Relaxed structures from a DFT study of the reaction OH* + EtSH → SEt* + H2O (surface group's replacement) on hydroxylated anatase TiO2(001), with 4.7 terminal OH per nm²

They can include metastable forms and reference structures, such as a clean host or a free molecule. Learned potentials proposed many of the starting structures, and made any amorphous part.

A slab (C2H18O78STi36), relaxed in r2SCAN+rVV10 with the first 63 atoms held:
135
Lattice="11.3252 0 0 0 11.3252 0 0 0 27.5" pbc="T T F"
H 8.209 0.358 6
H 1.219 0.565 6.51
H 5.074 3.08 6.616
O 7.602 0.597 6.709
H 11.316 2.146 6.725
O 0.296 0.587 6.818
O 3.492 0.589 6.821
H 3.692 1.567 6.768
H 7.426 2.144 6.76
O 11.254 3.138 6.788
O 4.137 3.077 6.883
O 7.269 3.125 6.881
O 0.017 5.879 7.621
O 3.733 5.895 7.627
O 7.56 5.909 7.598
O 11.28 9.149 7.622
O 3.805 9.166 7.598
O 7.571 9.197 7.658
Ti 11.31 4.165 8.206
Ti 3.755 10.856 8.22
Ti 7.536 10.867 8.233
Ti 3.772 4.221 8.28
Ti 7.527 4.213 8.252
Ti 11.322 10.812 8.269
Ti -0.001 7.499 8.414
Ti 3.772 7.538 8.405
Ti 7.549 7.511 8.417
O 5.666 11.151 8.643
O 1.909 3.917 8.657
O 9.411 4.004 8.693
O 9.453 11.131 8.65
O 5.644 4.198 8.778
O 5.663 7.532 8.775
O 9.434 7.519 8.785
O 1.884 7.566 8.78
O 1.871 10.9 8.752
O 3.765 3.738 10.233
O 7.541 3.722 10.218
O 11.323 3.737 10.187
O 7.551 11.246 10.197
O 11.315 11.25 10.237
O 3.781 11.277 10.204
O 3.774 7.502 10.328
O 7.546 7.479 10.333
O 11.324 7.494 10.337
Ti 1.874 3.714 10.639
Ti 9.431 3.734 10.633
Ti 5.655 11.305 10.639
Ti 9.438 11.298 10.65
Ti 5.659 3.75 10.664
Ti 1.887 7.501 10.727
Ti 5.658 7.518 10.728
Ti 9.437 7.509 10.728
Ti 1.89 11.271 10.658
O 1.876 1.839 11.058
O 5.665 1.846 11.059
O 9.434 1.844 11.06
O 1.883 5.615 11.093
O 5.657 5.631 11.125
O 9.435 5.617 11.103
O 1.894 9.389 11.119
O 5.66 9.404 11.093
O 9.427 9.398 11.096
O 1.876 11.288 12.649
O 5.656 11.293 12.616
O 9.439 11.291 12.629
O 1.888 3.73 12.672
O 5.659 3.731 12.69
O 9.42 3.733 12.685
O 1.89 7.503 12.684
O 5.653 7.519 12.697
O 9.43 7.513 12.681
Ti 1.884 9.411 13.037
Ti 5.654 9.415 13.028
Ti 9.431 9.415 13.026
Ti 5.653 1.834 13.104
Ti 1.884 1.851 13.102
Ti 9.43 1.854 13.103
Ti 1.883 5.599 13.11
Ti 5.656 5.587 13.108
Ti 9.437 5.598 13.11
O 3.769 9.441 13.428
O 7.545 9.439 13.421
O 11.32 9.4 13.426
O 3.767 1.849 13.532
O 7.547 1.847 13.533
O 11.32 1.854 13.523
O 11.321 5.618 13.546
O 7.53 5.653 13.549
O 3.785 5.643 13.553
O 5.657 1.493 15.01
O 1.873 1.592 15.042
O 9.438 1.555 15.036
O 1.881 9.366 14.989
O 5.658 9.409 14.977
O 9.432 9.382 14.98
O 1.891 5.874 15.057
O 9.425 5.879 15.054
O 5.66 5.714 15.152
Ti 3.77 9.405 15.348
Ti 7.543 9.401 15.338
Ti 11.32 9.372 15.342
Ti 0.002 1.38 15.494
Ti 3.774 1.386 15.52
Ti 7.538 1.378 15.506
Ti 3.777 6.053 15.52
Ti 7.538 6.056 15.509
Ti 11.32 6.057 15.523
O 3.794 7.73 16.108
O 7.526 7.735 16.105
O 11.319 11.029 16.12
O 11.312 7.751 16.157
O 3.743 11.007 16.162
O 7.567 11.008 16.163
O 3.833 2.44 16.91
O 7.499 2.431 16.917
O 11.312 5.003 16.947
O 11.294 2.441 16.97
H 3.81 3.431 17.018
H 7.513 3.427 16.995
H -0.001 4 16.997
O 3.569 4.994 17.021
O 7.772 4.982 17
H 8.657 5.042 17.388
H 2.713 5.069 17.465
H 10.825 2.104 17.788
H 9.46 10.839 17.893
H 8.556 1.72 18.756
H 0.484 10.762 18.786
C 9.658 10.914 18.961
H 10.979 9.224 19.052
C 10.989 10.283 19.322
S 9.684 1.366 19.405
H 8.835 10.449 19.504
H 11.187 10.355 20.392

A slab (C2H18O78STi36), relaxed in r2SCAN+rVV10 with the first 63 atoms held:
135
Lattice="11.3252 0 0 0 11.3252 0 0 0 27.5" pbc="T T F"
H 8.209 0.358 6
H 1.219 0.565 6.51
H 5.074 3.08 6.616
O 7.602 0.597 6.709
H 11.316 2.146 6.725
O 0.296 0.587 6.818
O 3.492 0.589 6.821
H 3.692 1.567 6.768
H 7.426 2.144 6.76
O 11.254 3.138 6.788
O 4.137 3.077 6.883
O 7.269 3.125 6.881
O 0.017 5.879 7.621
O 3.733 5.895 7.627
O 7.56 5.909 7.598
O 11.28 9.149 7.622
O 3.805 9.166 7.598
O 7.571 9.197 7.658
Ti 11.31 4.165 8.206
Ti 3.755 10.856 8.22
Ti 7.536 10.867 8.233
Ti 3.772 4.221 8.28
Ti 7.527 4.213 8.252
Ti 11.322 10.812 8.269
Ti -0.001 7.499 8.414
Ti 3.772 7.538 8.405
Ti 7.549 7.511 8.417
O 5.666 11.151 8.643
O 1.909 3.917 8.657
O 9.411 4.004 8.693
O 9.453 11.131 8.65
O 5.644 4.198 8.778
O 5.663 7.532 8.775
O 9.434 7.519 8.785
O 1.884 7.566 8.78
O 1.871 10.9 8.752
O 3.765 3.738 10.233
O 7.541 3.722 10.218
O 11.323 3.737 10.187
O 7.551 11.246 10.197
O 11.315 11.25 10.237
O 3.781 11.277 10.204
O 3.774 7.502 10.328
O 7.546 7.479 10.333
O 11.324 7.494 10.337
Ti 1.874 3.714 10.639
Ti 9.431 3.734 10.633
Ti 5.655 11.305 10.639
Ti 9.438 11.298 10.65
Ti 5.659 3.75 10.664
Ti 1.887 7.501 10.727
Ti 5.658 7.518 10.728
Ti 9.437 7.509 10.728
Ti 1.89 11.271 10.658
O 1.876 1.839 11.058
O 5.665 1.846 11.059
O 9.434 1.844 11.06
O 1.883 5.615 11.093
O 5.657 5.631 11.125
O 9.435 5.617 11.103
O 1.894 9.389 11.119
O 5.66 9.404 11.093
O 9.427 9.398 11.096
O 5.648 11.286 12.604
O 9.441 11.295 12.637
O 1.872 3.722 12.672
O 5.667 3.723 12.693
O 9.427 3.724 12.681
O 1.886 7.512 12.67
O 5.655 7.517 12.699
O 9.43 7.508 12.687
O 1.88 11.294 12.656
Ti 1.884 9.413 13.039
Ti 5.654 9.409 13.029
Ti 9.432 9.414 13.029
Ti 5.651 1.83 13.077
Ti 1.883 1.861 13.106
Ti 9.435 1.865 13.099
Ti 1.878 5.612 13.097
Ti 5.666 5.589 13.126
Ti 9.434 5.601 13.127
O 3.769 9.415 13.436
O 7.544 9.406 13.42
O 11.321 9.384 13.428
O 3.765 1.845 13.531
O 7.551 1.816 13.51
O 3.775 5.614 13.532
O 11.322 5.597 13.542
O 11.315 1.824 13.551
O 7.54 5.62 13.576
O 5.667 1.412 14.969
O 1.892 6.04 14.992
O 1.88 9.414 14.994
O 9.432 9.423 14.976
O 5.659 9.466 14.979
O 1.889 1.69 15.086
O 9.407 1.678 15.095
O 5.63 5.785 15.116
O 9.451 5.869 15.068
Ti 7.542 9.392 15.339
Ti 11.319 9.399 15.345
Ti 3.771 9.426 15.357
Ti 0.007 1.43 15.525
Ti 3.789 1.409 15.511
Ti 7.538 1.372 15.468
Ti 0.008 6.089 15.515
Ti 3.768 6.096 15.483
Ti 7.556 6.049 15.557
O 3.809 7.775 16.122
O 7.529 7.768 16.129
O 7.589 11.04 16.144
O 11.305 11.078 16.113
O 11.299 7.792 16.161
O 3.733 11.053 16.166
O 4.103 2.494 16.885
O 7.16 2.482 16.901
O 0.238 5.01 16.895
O 3.414 4.962 16.896
O 11.295 2.473 17.014
H 3.866 3.466 16.96
H 0.102 4.02 16.999
H 7.526 4.046 17.039
O 7.612 5.033 16.989
H 6.205 2.501 17.11
H 2.478 4.959 17.166
H 10.769 2.176 17.813
H 9.384 10.936 17.879
H 8.434 1.827 18.738
H 0.373 10.857 18.845
C 9.544 11.02 18.952
H 10.854 9.327 19.108
S 9.562 1.476 19.386
C 10.86 10.389 19.364
H 8.703 10.559 19.471
H 11.027 10.476 20.438

A slab (C2H18O78STi36), relaxed in r2SCAN+rVV10 with the first 63 atoms held:
135
Lattice="11.3252 0 0 0 11.3252 0 0 0 27.5" pbc="T T F"
H 8.209 0.358 6
H 1.219 0.565 6.51
H 5.074 3.08 6.616
O 7.602 0.597 6.709
H 11.316 2.146 6.725
O 0.296 0.587 6.818
O 3.492 0.589 6.821
H 3.692 1.567 6.768
H 7.426 2.144 6.76
O 11.254 3.138 6.788
O 4.137 3.077 6.883
O 7.269 3.125 6.881
O 0.017 5.879 7.621
O 3.733 5.895 7.627
O 7.56 5.909 7.598
O 11.28 9.149 7.622
O 3.805 9.166 7.598
O 7.571 9.197 7.658
Ti 11.31 4.165 8.206
Ti 3.755 10.856 8.22
Ti 7.536 10.867 8.233
Ti 3.772 4.221 8.28
Ti 7.527 4.213 8.252
Ti 11.322 10.812 8.269
Ti -0.001 7.499 8.414
Ti 3.772 7.538 8.405
Ti 7.549 7.511 8.417
O 5.666 11.151 8.643
O 1.909 3.917 8.657
O 9.411 4.004 8.693
O 9.453 11.131 8.65
O 5.644 4.198 8.778
O 5.663 7.532 8.775
O 9.434 7.519 8.785
O 1.884 7.566 8.78
O 1.871 10.9 8.752
O 3.765 3.738 10.233
O 7.541 3.722 10.218
O 11.323 3.737 10.187
O 7.551 11.246 10.197
O 11.315 11.25 10.237
O 3.781 11.277 10.204
O 3.774 7.502 10.328
O 7.546 7.479 10.333
O 11.324 7.494 10.337
Ti 1.874 3.714 10.639
Ti 9.431 3.734 10.633
Ti 5.655 11.305 10.639
Ti 9.438 11.298 10.65
Ti 5.659 3.75 10.664
Ti 1.887 7.501 10.727
Ti 5.658 7.518 10.728
Ti 9.437 7.509 10.728
Ti 1.89 11.271 10.658
O 1.876 1.839 11.058
O 5.665 1.846 11.059
O 9.434 1.844 11.06
O 1.883 5.615 11.093
O 5.657 5.631 11.125
O 9.435 5.617 11.103
O 1.894 9.389 11.119
O 5.66 9.404 11.093
O 9.427 9.398 11.096
O 5.644 11.291 12.615
O 9.433 11.293 12.635
O 1.867 3.716 12.671
O 5.662 3.72 12.695
O 9.441 3.721 12.681
O 1.895 7.506 12.685
O 5.652 7.522 12.691
O 9.429 7.511 12.68
O 1.884 11.292 12.653
Ti 1.884 9.409 13.039
Ti 5.652 9.412 13.029
Ti 9.426 9.413 13.027
Ti 5.649 1.839 13.088
Ti 1.882 1.857 13.1
Ti 9.427 1.865 13.089
Ti 1.891 5.601 13.115
Ti 5.665 5.599 13.124
Ti 9.437 5.605 13.122
O 3.768 9.413 13.436
O 7.54 9.399 13.423
O 11.319 9.378 13.423
O 3.756 1.831 13.542
O 7.549 1.801 13.505
O 11.311 1.79 13.538
O 0.004 5.601 13.547
O 3.777 5.594 13.542
O 7.549 5.6 13.558
O 5.667 1.531 15.01
O 1.899 5.931 15.042
O 9.446 5.936 15.04
O 9.431 9.433 14.974
O 1.878 9.459 14.989
O 5.654 9.469 14.983
O 1.864 1.721 15.095
O 9.413 1.711 15.089
O 5.654 5.898 15.066
Ti 7.542 9.407 15.344
Ti 11.315 9.412 15.337
Ti 3.768 9.45 15.355
Ti 0.002 1.434 15.503
Ti 3.776 1.444 15.527
Ti 7.546 1.396 15.475
Ti 0.004 6.098 15.513
Ti 3.784 6.118 15.51
Ti 7.559 6.087 15.534
O 0.009 7.803 16.146
O 3.762 7.798 16.13
O 7.538 7.799 16.147
O 7.575 11.066 16.129
O 11.288 11.096 16.1
O 3.742 11.081 16.159
O 3.963 2.509 16.928
O 0.033 5.057 16.937
O 7.605 5.051 16.946
O 7.313 2.49 16.951
O 11.238 2.493 17.032
H 3.892 3.51 16.981
H 0.004 4.061 17.004
H 7.568 4.058 17.005
O 3.758 5.055 16.979
H 6.412 2.448 17.31
H 10.516 2.292 17.64
H 3.298 5.366 17.816
H 1.888 3.429 18.555
H 1.084 5.839 18.738
S 2.159 5.62 19.521
C 2.002 3.796 19.575
H 4.137 3.464 19.671
H 1.1 3.551 20.137
C 3.237 3.207 20.231
H 3.158 2.12 20.254
H 3.354 3.567 21.254

A slab (C2H18O78STi36), relaxed in r2SCAN+rVV10 with the first 63 atoms held:
135
Lattice="11.3252 0 0 0 11.3252 0 0 0 27.5" pbc="T T F"
H 8.209 0.358 6
H 1.219 0.565 6.51
H 5.074 3.08 6.616
O 7.602 0.597 6.709
H 11.316 2.146 6.725
O 0.296 0.587 6.818
O 3.492 0.589 6.821
H 3.692 1.567 6.768
H 7.426 2.144 6.76
O 11.254 3.138 6.788
O 4.137 3.077 6.883
O 7.269 3.125 6.881
O 0.017 5.879 7.621
O 3.733 5.895 7.627
O 7.56 5.909 7.598
O 11.28 9.149 7.622
O 3.805 9.166 7.598
O 7.571 9.197 7.658
Ti 11.31 4.165 8.206
Ti 3.755 10.856 8.22
Ti 7.536 10.867 8.233
Ti 3.772 4.221 8.28
Ti 7.527 4.213 8.252
Ti 11.322 10.812 8.269
Ti -0.001 7.499 8.414
Ti 3.772 7.538 8.405
Ti 7.549 7.511 8.417
O 9.453 11.131 8.65
O 5.666 11.151 8.643
O 1.91 3.917 8.657
O 9.411 4.004 8.693
O 5.644 4.198 8.778
O 5.663 7.532 8.775
O 9.434 7.519 8.785
O 1.884 7.566 8.78
O 1.871 10.9 8.752
O 3.765 3.738 10.233
O 7.541 3.722 10.218
O 11.323 3.737 10.187
O 7.551 11.246 10.197
O 11.315 11.25 10.237
O 3.781 11.277 10.204
O 3.774 7.502 10.328
O 7.546 7.479 10.333
O 11.324 7.494 10.337
Ti 1.874 3.714 10.639
Ti 9.431 3.734 10.633
Ti 5.655 11.305 10.639
Ti 9.438 11.298 10.65
Ti 5.659 3.75 10.664
Ti 1.887 7.501 10.727
Ti 5.658 7.518 10.728
Ti 9.437 7.51 10.728
Ti 1.89 11.271 10.658
O 1.876 1.839 11.058
O 5.665 1.846 11.06
O 9.434 1.844 11.06
O 1.883 5.615 11.093
O 5.657 5.632 11.125
O 9.435 5.617 11.103
O 1.894 9.389 11.119
O 5.66 9.404 11.093
O 9.427 9.398 11.096
O 5.643 11.284 12.605
O 9.458 11.295 12.643
O 1.902 3.723 12.662
O 5.667 3.72 12.695
O 9.384 3.725 12.662
O 1.879 7.511 12.67
O 5.654 7.522 12.7
O 9.452 7.505 12.695
O 1.87 11.295 12.664
Ti 1.862 9.414 13.047
Ti 5.67 9.409 13.031
Ti 9.476 9.414 13.047
Ti 5.642 1.824 13.078
Ti 1.877 1.867 13.098
Ti 9.415 1.869 13.085
Ti 1.883 5.613 13.087
Ti 5.67 5.587 13.118
Ti 9.422 5.594 13.117
O 3.77 9.419 13.437
O 7.562 9.411 13.424
O 3.759 1.822 13.529
O 7.536 1.783 13.492
O 11.308 1.865 13.51
O 3.781 5.627 13.521
O 11.319 5.551 13.513
O 0.01 9.385 13.469
O 7.532 5.65 13.561
O 5.657 1.453 14.986
O 1.893 6.015 14.979
O 1.881 9.37 15.016
O 9.455 9.411 14.996
O 5.672 9.489 14.985
O 1.876 1.79 15.089
O 9.389 1.819 15.077
O 5.631 5.746 15.12
O 9.438 5.723 15.071
Ti 3.792 9.426 15.337
Ti 7.575 9.403 15.332
Ti 0.025 9.375 15.449
Ti 3.775 1.427 15.51
Ti 7.539 1.403 15.465
Ti 11.308 1.537 15.478
Ti 11.323 5.982 15.478
Ti 3.774 6.081 15.467
Ti 7.553 6.032 15.562
O 11.228 11.195 15.916
O 11.201 7.664 16.044
O 3.835 7.768 16.101
O 7.54 7.756 16.097
O 7.62 11.067 16.114
O 3.688 11.061 16.154
O 4.056 2.493 16.907
O 7.189 2.507 16.903
O 0.326 4.973 16.918
O 3.374 4.976 16.897
H 3.837 3.468 16.976
O 7.587 5.065 17.031
O 11.253 2.465 17.098
H 0.139 4.003 17.077
H 7.526 4.074 17.073
H 2.413 4.927 17.073
H 6.248 2.503 17.159
H 2.024 7.621 17.624
H 10.64 2.189 17.786
H 1.844 10.342 17.797
S 0.751 9.596 18.059
C 1.585 8.045 18.524
H 0.77 7.392 18.838
H 3.425 8.897 19.274
C 2.622 8.239 19.612
H 3.068 7.275 19.862
H 2.186 8.666 20.515

A slab (C2H16O77STi36), relaxed in r2SCAN+rVV10 with the first 63 atoms held:
132
Lattice="11.3252 0 0 0 11.3252 0 0 0 27.5" pbc="T T F"
H 8.209 0.358 6
H 1.219 0.565 6.51
H 5.074 3.08 6.616
O 7.602 0.597 6.709
H 11.316 2.146 6.725
O 0.296 0.587 6.818
O 3.492 0.589 6.821
H 3.692 1.567 6.768
H 7.426 2.144 6.76
O 11.254 3.138 6.788
O 4.137 3.077 6.883
O 7.269 3.125 6.881
O 0.017 5.879 7.621
O 3.733 5.895 7.627
O 7.56 5.909 7.598
O 11.28 9.149 7.622
O 3.805 9.166 7.598
O 7.571 9.197 7.658
Ti 11.31 4.165 8.206
Ti 3.755 10.856 8.22
Ti 7.536 10.867 8.233
Ti 3.772 4.221 8.28
Ti 7.527 4.213 8.252
Ti 11.322 10.812 8.269
Ti -0.001 7.499 8.414
Ti 3.772 7.538 8.405
Ti 7.549 7.511 8.417
O 5.666 11.151 8.643
O 1.909 3.917 8.657
O 9.411 4.004 8.693
O 9.453 11.131 8.65
O 5.644 4.198 8.778
O 5.663 7.532 8.775
O 9.434 7.519 8.785
O 1.884 7.566 8.78
O 1.871 10.9 8.752
O 3.765 3.738 10.233
O 7.541 3.722 10.218
O 11.323 3.737 10.187
O 7.551 11.246 10.197
O 11.315 11.25 10.237
O 3.781 11.277 10.204
O 3.774 7.502 10.328
O 7.546 7.479 10.333
O 11.324 7.494 10.337
Ti 1.874 3.714 10.639
Ti 9.431 3.734 10.633
Ti 5.655 11.305 10.639
Ti 9.438 11.298 10.65
Ti 5.659 3.75 10.664
Ti 1.887 7.501 10.727
Ti 5.658 7.518 10.728
Ti 9.437 7.509 10.728
Ti 1.89 11.271 10.658
O 1.876 1.839 11.058
O 5.665 1.846 11.059
O 9.434 1.844 11.06
O 1.883 5.615 11.093
O 5.657 5.631 11.125
O 9.435 5.617 11.103
O 1.894 9.389 11.119
O 5.66 9.404 11.093
O 9.427 9.398 11.096
O 5.646 11.303 12.628
O 9.451 11.281 12.596
O 1.884 3.733 12.676
O 5.656 3.733 12.689
O 9.428 3.726 12.682
O 1.87 7.509 12.67
O 5.665 7.519 12.698
O 9.429 7.503 12.702
O 1.894 11.295 12.659
Ti 1.885 9.417 13.039
Ti 5.656 9.421 13.028
Ti 9.441 9.403 13.027
Ti 5.665 1.85 13.11
Ti 9.439 1.826 13.068
Ti 1.9 1.866 13.108
Ti 1.874 5.618 13.106
Ti 5.654 5.596 13.117
Ti 9.419 5.573 13.126
O 0.001 9.415 13.43
O 3.771 9.42 13.425
O 7.55 9.467 13.407
O 0.008 1.843 13.507
O 7.557 1.85 13.502
O 3.772 5.637 13.538
O 3.775 1.844 13.559
O 7.537 5.644 13.559
O 11.293 5.611 13.574
O 9.452 1.326 14.935
O 1.884 6.022 15.002
O 1.887 9.348 14.99
O 5.662 9.418 14.968
O 9.439 9.453 14.973
O 5.697 1.619 15.057
O 1.862 1.686 15.086
O 5.642 5.751 15.127
O 9.4 5.712 15.171
Ti 3.774 9.415 15.347
Ti 7.55 9.443 15.321
Ti -0.001 9.389 15.354
Ti 3.787 1.434 15.545
Ti 7.579 1.374 15.474
Ti 11.319 1.369 15.455
Ti 0 6.053 15.536
Ti 3.761 6.088 15.507
Ti 7.535 6.079 15.534
O 7.584 7.765 16.048
O 11.254 7.748 16.143
O 3.821 7.761 16.128
O 0.06 11.029 16.138
O 3.758 11.047 16.126
O 7.518 11.028 16.173
O 7.956 2.485 16.806
O 10.891 2.547 16.8
O 0.309 5.001 16.946
O 3.395 4.991 16.933
O 3.842 2.453 16.967
H 9.928 2.572 16.984
H 0.088 4.025 16.963
H 7.518 3.341 17.118
H 3.768 3.442 17.052
H 2.455 4.989 17.194
S 7.097 5.139 17.645
H 9.286 7.296 17.988
H 9.446 4.806 18.097
C 8.645 5.325 18.621
C 9.024 6.765 18.903
H 8.207 7.301 19.387
H 8.442 4.783 19.546
H 9.895 6.786 19.562

A slab (C2H16O77STi36), relaxed in r2SCAN+rVV10 with the first 63 atoms held:
132
Lattice="11.3252 0 0 0 11.3252 0 0 0 27.5" pbc="T T F"
H 8.209 0.358 6
H 1.219 0.565 6.51
H 5.074 3.08 6.616
O 7.602 0.597 6.709
H 11.316 2.146 6.725
O 0.296 0.587 6.818
O 3.492 0.589 6.821
H 3.692 1.567 6.768
H 7.426 2.144 6.76
O 11.254 3.138 6.788
O 4.137 3.077 6.883
O 7.269 3.125 6.881
O 0.017 5.879 7.621
O 3.733 5.895 7.627
O 7.56 5.909 7.598
O 11.28 9.149 7.622
O 3.805 9.166 7.598
O 7.571 9.197 7.658
Ti 11.31 4.165 8.206
Ti 3.755 10.856 8.22
Ti 7.536 10.867 8.233
Ti 3.772 4.221 8.28
Ti 7.527 4.213 8.252
Ti 11.322 10.812 8.269
Ti -0.001 7.499 8.414
Ti 3.772 7.538 8.405
Ti 7.549 7.511 8.417
O 5.666 11.151 8.643
O 1.909 3.917 8.657
O 9.411 4.004 8.693
O 9.453 11.131 8.65
O 5.644 4.198 8.778
O 5.663 7.532 8.775
O 9.434 7.519 8.785
O 1.884 7.566 8.78
O 1.871 10.9 8.752
O 3.765 3.738 10.233
O 7.541 3.722 10.218
O 11.323 3.737 10.187
O 7.551 11.246 10.197
O 11.315 11.25 10.237
O 3.781 11.277 10.204
O 3.774 7.502 10.328
O 7.546 7.479 10.333
O 11.324 7.494 10.337
Ti 1.874 3.714 10.639
Ti 9.431 3.734 10.633
Ti 5.655 11.305 10.639
Ti 9.438 11.298 10.65
Ti 5.659 3.75 10.664
Ti 1.887 7.501 10.727
Ti 5.658 7.518 10.728
Ti 9.437 7.509 10.728
Ti 1.89 11.271 10.658
O 1.876 1.839 11.058
O 5.665 1.846 11.059
O 9.434 1.844 11.06
O 1.883 5.615 11.093
O 5.657 5.631 11.125
O 9.435 5.617 11.103
O 1.894 9.389 11.119
O 5.66 9.404 11.093
O 9.427 9.398 11.096
O 5.643 11.288 12.604
O 9.435 11.296 12.638
O 1.872 3.72 12.671
O 5.667 3.719 12.697
O 9.429 3.723 12.678
O 1.903 7.512 12.659
O 5.662 7.516 12.701
O 9.428 7.505 12.69
O 1.886 11.297 12.664
Ti 1.895 9.415 13.036
Ti 5.661 9.407 13.031
Ti 9.432 9.415 13.026
Ti 5.646 1.824 13.088
Ti 1.865 1.868 13.113
Ti 9.424 1.867 13.095
Ti 1.891 5.619 13.088
Ti 5.678 5.585 13.13
Ti 9.443 5.6 13.127
O 0.001 9.37 13.408
O 3.777 9.414 13.435
O 7.545 9.41 13.421
O 7.545 1.812 13.516
O 11.309 1.801 13.536
O 0.007 5.595 13.527
O 3.784 5.603 13.531
O 3.746 1.842 13.552
O 7.552 5.617 13.582
O 5.657 1.409 14.976
O 1.902 6.113 14.962
O 1.889 9.369 14.983
O 9.438 9.433 14.967
O 5.664 9.487 14.982
O 9.414 1.726 15.093
O 1.85 1.757 15.138
O 5.639 5.789 15.116
O 9.474 5.835 15.083
Ti -0.001 9.374 15.321
Ti 7.548 9.408 15.344
Ti 3.776 9.429 15.358
Ti 3.775 1.423 15.516
Ti 7.532 1.391 15.488
Ti 11.304 1.395 15.515
Ti 0.028 6.095 15.499
Ti 3.773 6.108 15.475
Ti 7.566 6.051 15.564
O 3.837 7.785 16.13
O 7.542 7.774 16.115
O 0.043 11.048 16.068
O 7.6 11.055 16.142
O 11.285 7.783 16.156
O 3.696 11.066 16.159
O 4.104 2.512 16.89
O 7.142 2.523 16.877
H 3.858 3.484 16.939
O 0.4 5.039 16.879
O 3.356 4.96 16.853
H 2.395 4.947 17.046
O 7.617 5.059 17.009
H 6.195 2.537 17.116
H 7.537 4.07 17.068
H 0.016 4.161 17.182
S 10.896 2.329 17.621
H 1.425 0.87 18.132
H 1.881 2.567 18.274
C 1.104 1.841 18.515
C 0.841 1.781 20.008
H 0.077 1.04 20.243
H 0.507 2.748 20.387
H 1.761 1.507 20.53

A slab (C2H16O77STi36), relaxed in r2SCAN+rVV10 with the first 63 atoms held:
132
Lattice="11.3252 0 0 0 11.3252 0 0 0 27.5" pbc="T T F"
H 8.209 0.358 6
H 1.219 0.565 6.51
H 5.074 3.08 6.616
O 7.602 0.597 6.709
H 11.316 2.146 6.725
O 0.296 0.587 6.818
O 3.492 0.589 6.821
H 3.692 1.567 6.768
H 7.426 2.144 6.76
O 11.254 3.138 6.788
O 4.137 3.077 6.883
O 7.269 3.125 6.881
O 0.017 5.879 7.621
O 3.733 5.895 7.627
O 7.56 5.909 7.598
O 11.28 9.149 7.622
O 3.805 9.166 7.598
O 7.571 9.197 7.658
Ti 11.31 4.165 8.206
Ti 3.755 10.856 8.22
Ti 7.536 10.867 8.233
Ti 3.772 4.221 8.28
Ti 7.527 4.213 8.252
Ti 11.322 10.812 8.269
Ti -0.001 7.499 8.414
Ti 3.772 7.538 8.405
Ti 7.549 7.511 8.417
O 5.666 11.151 8.643
O 1.909 3.917 8.657
O 9.411 4.004 8.693
O 9.453 11.131 8.65
O 5.644 4.198 8.778
O 5.663 7.532 8.775
O 9.434 7.519 8.785
O 1.884 7.566 8.78
O 1.871 10.9 8.752
O 3.765 3.738 10.233
O 7.541 3.722 10.218
O 11.323 3.737 10.187
O 7.551 11.246 10.197
O 11.315 11.25 10.237
O 3.781 11.277 10.204
O 3.774 7.502 10.328
O 7.546 7.479 10.333
O 11.324 7.494 10.337
Ti 1.874 3.714 10.639
Ti 9.431 3.734 10.633
Ti 5.655 11.305 10.639
Ti 9.438 11.298 10.65
Ti 5.659 3.75 10.664
Ti 1.887 7.501 10.727
Ti 5.658 7.518 10.728
Ti 9.437 7.509 10.728
Ti 1.89 11.271 10.658
O 1.876 1.839 11.058
O 5.665 1.846 11.059
O 9.434 1.844 11.06
O 1.883 5.615 11.093
O 5.657 5.631 11.125
O 9.435 5.617 11.103
O 1.894 9.389 11.119
O 5.66 9.404 11.093
O 9.427 9.398 11.096
O 5.651 11.298 12.628
O 9.429 11.287 12.628
O 1.882 3.719 12.672
O 5.665 3.723 12.692
O 9.423 3.721 12.68
O 1.897 7.511 12.66
O 5.657 7.518 12.695
O 9.436 7.502 12.692
O 1.894 11.292 12.658
Ti 1.897 9.413 13.034
Ti 5.66 9.418 13.028
Ti 9.434 9.409 13.024
Ti 5.65 1.848 13.105
Ti 1.876 1.861 13.109
Ti 9.425 1.854 13.086
Ti 1.89 5.614 13.089
Ti 5.666 5.599 13.127
Ti 9.44 5.591 13.13
O 0.002 9.375 13.41
O 3.778 9.408 13.43
O 7.548 9.389 13.417
O 7.543 1.8 13.52
O 11.315 1.793 13.506
O 0.002 5.586 13.536
O 3.777 5.6 13.531
O 3.76 1.822 13.564
O 7.547 5.617 13.582
O 9.435 1.647 15.047
O 1.897 6.109 14.966
O 1.89 9.388 14.983
O 5.667 9.481 14.977
O 9.439 9.451 14.968
O 1.836 1.737 15.108
O 5.675 1.651 15.069
O 5.629 5.835 15.1
O 9.466 5.817 15.095
Ti 0.002 9.378 15.321
Ti 7.551 9.399 15.335
Ti 3.778 9.443 15.352
Ti 7.53 1.401 15.505
Ti 11.302 1.37 15.483
Ti 0.022 6.093 15.503
Ti 3.766 6.128 15.483
Ti 3.764 1.459 15.551
Ti 7.552 6.05 15.556
O 3.825 7.805 16.136
O 7.551 7.775 16.117
O 11.279 7.784 16.146
O 0.048 11.044 16.092
O 3.732 11.082 16.143
O 7.581 11.062 16.12
O 3.371 5.014 16.887
O 0.399 5.074 16.913
O 3.811 2.479 16.983
O 7.643 2.461 17
H 3.744 3.472 17.034
O 7.521 5.035 16.981
H 7.5 4.042 17.061
H 2.413 5.014 17.093
H 0.064 4.176 17.207
H 8.422 2.288 17.56
S 10.854 2.341 17.586
H 1.803 1.704 18.082
C 0.869 1.657 18.642
H 0.619 0.61 18.816
H 1.218 3.487 19.742
C 0.976 2.441 19.936
H 0.045 2.405 20.502
H 1.772 2.018 20.551
